Relaxed structures: Pm-3m KTaO3(110) on Fm-3m ZrO2(110)

3 cells of KTaO3(110) on 4 of ZrO2(110), with [1-11] along [1-10]; the film is strained by +4.2% and +4.2% in the plane and −2.5% along its normal. The learned potential PET-MAD placed the film on the substrate, for up to three pairs of terminations. DFT then relaxed up to 6 Å on each side of the interface, with the rest of the substrate held and the rest of the film rigid, and the same atoms of each slab alone.

The strained slab of Pm-3m KTaO3(110) alone (21 K, 63 O and 21 Ta atoms), relaxed in r2SCAN+rVV10:
105
Lattice="7.1852 0 0 0 10.1614 0 0 0 33.6" pbc="T T F"
O 3.658 1.263 7.23
O 6.048 4.651 7.229
O 1.264 8.036 7.231
K 6.385 2.022 8.072
K 1.595 5.408 8.073
K 3.99 8.796 8.072
O 1.574 0.196 8.781
Ta 3.046 1.899 8.773
O 3.969 3.583 8.783
Ta 5.44 5.287 8.773
O 6.364 6.971 8.783
Ta 0.651 8.673 8.773
O 1.438 2.824 9.682
O 3.833 6.213 9.681
O 6.229 9.599 9.682
O 4.069 1.017 10.062
O 6.465 4.404 10.061
O 1.674 7.792 10.062
Ta 5.483 0.212 11.283
O 6.531 1.759 11.319
Ta 0.693 3.6 11.283
O 1.741 5.146 11.319
Ta 3.088 6.987 11.284
O 4.136 8.533 11.319
K 1.836 0.135 11.401
K 4.231 3.522 11.401
K 6.626 6.909 11.401
O 1.813 2.628 12.606
O 4.208 6.015 12.606
O 6.604 9.402 12.606
O 4.172 0.955 12.703
O 6.567 4.342 12.702
O 1.777 7.729 12.703
O 1.809 0.105 14.05
Ta 3.007 1.799 14.05
K 6.6 1.797 14.049
O 4.205 3.493 14.05
K 1.81 5.184 14.049
Ta 5.402 5.186 14.05
O 6.599 6.88 14.05
Ta 0.612 8.573 14.05
K 4.205 8.572 14.049
O 4.205 0.95 15.419
O 1.81 2.643 15.425
O 6.601 4.337 15.419
O 4.205 6.03 15.425
O 1.81 7.724 15.419
O 6.6 9.417 15.425
K 1.81 0.104 16.794
Ta 5.402 0.105 16.794
O 6.599 1.799 16.794
Ta 0.612 3.492 16.794
K 4.205 3.491 16.794
O 1.809 5.186 16.794
Ta 3.007 6.88 16.794
K 6.6 6.878 16.794
O 4.205 8.573 16.794
O 4.205 0.949 18.169
O 1.81 2.643 18.164
O 6.6 4.337 18.169
O 4.205 6.03 18.164
O 1.81 7.724 18.169
O 6.601 9.417 18.164
O 1.809 0.105 19.539
Ta 3.007 1.799 19.539
K 6.6 1.797 19.538
O 4.205 3.493 19.539
K 1.81 5.184 19.538
Ta 5.402 5.186 19.539
O 6.599 6.88 19.539
Ta 0.612 8.573 19.539
K 4.205 8.572 19.538
O 4.205 0.95 20.908
O 1.81 2.643 20.914
O 6.601 4.337 20.908
O 4.205 6.03 20.914
O 1.81 7.724 20.908
O 6.6 9.417 20.914
K 1.854 0.137 22.208
K 4.249 3.524 22.208
K 6.644 6.911 22.208
Ta 5.515 0.204 22.296
O 6.569 1.744 22.274
Ta 0.725 3.592 22.296
O 1.779 5.131 22.274
Ta 3.12 6.979 22.296
O 4.174 8.518 22.274
O 4.114 1.003 23.549
O 6.509 4.39 23.549
O 1.719 7.777 23.549
O 1.512 2.776 23.856
O 3.907 6.163 23.856
O 6.302 9.55 23.856
Ta 3.103 1.876 24.85
Ta 5.498 5.264 24.85
Ta 0.708 8.651 24.85
O 1.609 0.181 24.866
O 4.004 3.568 24.866
O 6.399 6.955 24.866
K 6.455 1.986 25.514
K 1.665 5.373 25.514
K 4.06 8.761 25.514
O 3.766 1.203 26.361
O 6.161 4.59 26.361
O 1.371 7.978 26.361
